Relaxed point defects in BiSbIn2S6 (Pmn21)

Each is one defect in a periodic cell, named by the atoms that it adds and removes. Nearby atoms may have rearranged, and its site needn't be the most stable one. Unless it was free, the lattice is the bulk crystal's, which may come from another functional.

Sb in place of one In atom (Bi12In23S72Sb13, charge +1, atomic moments summing to 0.7 μB), relaxed in r2SCAN+rVV10:
120
Lattice="11.6104 9.2992 0 11.6104 -9.2992 0 0 9.2992 -13.2372" pbc="T T T"
S 5.799 5.516 -12.996
S 9.673 5.514 -13.005
S 13.546 5.513 -13.006
S 17.419 5.515 -12.997
S 9.672 14.809 -12.96
S 13.548 14.809 -12.96
In 1.939 10.194 -12.659
In 5.806 10.197 -12.657
In 9.668 10.2 -12.654
In 13.554 10.2 -12.654
In 17.416 10.196 -12.657
In 21.283 10.195 -12.659
S 7.742 2.356 -11.74
S 11.612 2.352 -11.747
S 15.48 2.356 -11.74
S 11.611 11.648 -11.728
S 7.736 11.656 -11.731
S 15.488 11.655 -11.73
Bi 3.879 7.174 -11.166
Bi 7.745 7.169 -11.191
Bi 11.612 7.166 -11.236
Bi 15.481 7.17 -11.192
Bi 19.347 7.174 -11.168
Bi 11.614 16.475 -11.15
S 9.681 8.812 -10.46
S 13.542 8.811 -10.461
S 1.942 8.83 -10.442
S 5.815 8.826 -10.446
S 17.41 8.825 -10.446
S 21.283 8.829 -10.443
S 9.673 4.013 -9.352
S 13.541 4.012 -9.354
S 5.802 4.027 -9.33
S 17.411 4.026 -9.33
S 9.669 13.332 -9.342
S 13.547 13.336 -9.344
Sb 7.742 2.477 -8.561
Sb 11.608 2.471 -8.563
Sb 15.473 2.475 -8.562
Sb 7.73 11.786 -8.564
Sb 11.609 11.807 -8.592
Sb 15.483 11.788 -8.566
S 11.608 -2.365 -8.177
S 3.872 6.933 -8.176
S 7.747 6.933 -8.175
S 11.608 6.905 -8.2
S 15.466 6.932 -8.175
S 19.344 6.933 -8.176
In 1.933 5.526 -7.216
In 5.804 5.527 -7.212
In 9.657 5.49 -7.226
In 13.56 5.487 -7.228
In 17.413 5.528 -7.213
In 21.285 5.527 -7.216
S 5.819 0.815 -6.906
S 9.675 0.81 -6.898
S 13.537 0.811 -6.897
S 17.396 0.816 -6.906
S 9.643 10.109 -6.919
S 13.574 10.108 -6.919
S 3.865 3.76 -6.367
S 7.745 3.765 -6.37
S 11.609 3.773 -6.384
S 15.473 3.765 -6.371
S 19.355 3.76 -6.366
S 11.61 13.055 -6.382
In 7.705 8.408 -6.066
In 15.515 8.408 -6.068
In 7.744 -0.913 -6.041
In 11.61 -0.912 -6.042
In 15.475 -0.912 -6.042
Sb 11.613 8.384 -6.044
S 9.675 -2.365 -5.113
S 13.548 -2.365 -5.113
S 5.816 6.935 -5.108
S 9.722 6.949 -5.107
S 13.502 6.947 -5.108
S 17.407 6.935 -5.108
Bi 1.961 2.122 -4.559
Bi 5.819 2.111 -4.552
Bi 17.408 2.113 -4.552
Bi 21.268 2.124 -4.56
Bi 9.684 2.108 -4.549
Bi 13.544 2.11 -4.549
S 3.877 0.454 -3.843
S 7.749 0.457 -3.829
S 11.614 0.452 -3.826
S 15.477 0.457 -3.83
S 19.348 0.456 -3.843
S 11.612 9.739 -3.811
S 7.731 -4.037 -2.722
S 11.608 -4.035 -2.726
S 15.486 -4.037 -2.724
S 7.759 5.282 -2.717
S 11.61 5.277 -2.682
S 15.459 5.282 -2.716
Sb 9.667 -2.499 -1.952
Sb 13.547 -2.5 -1.952
Sb 5.794 -2.493 -1.935
Sb 17.42 -2.494 -1.936
Sb 9.68 6.815 -1.873
Sb 13.536 6.817 -1.872
S 1.932 2.335 -1.583
S 5.807 2.341 -1.571
S 9.673 2.344 -1.559
S 13.546 2.345 -1.559
S 17.41 2.341 -1.57
S 21.285 2.337 -1.582
In 7.732 -5.544 -0.614
In 11.608 -5.544 -0.618
In 15.483 -5.545 -0.615
In 7.736 3.756 -0.61
In 11.609 3.752 -0.597
In 15.481 3.757 -0.608
S 3.871 -0.822 -0.271
S 7.738 -0.823 -0.281
S 11.611 -0.813 -0.301
S 15.483 -0.823 -0.281
S 19.351 -0.822 -0.272
S 11.611 8.474 -0.263
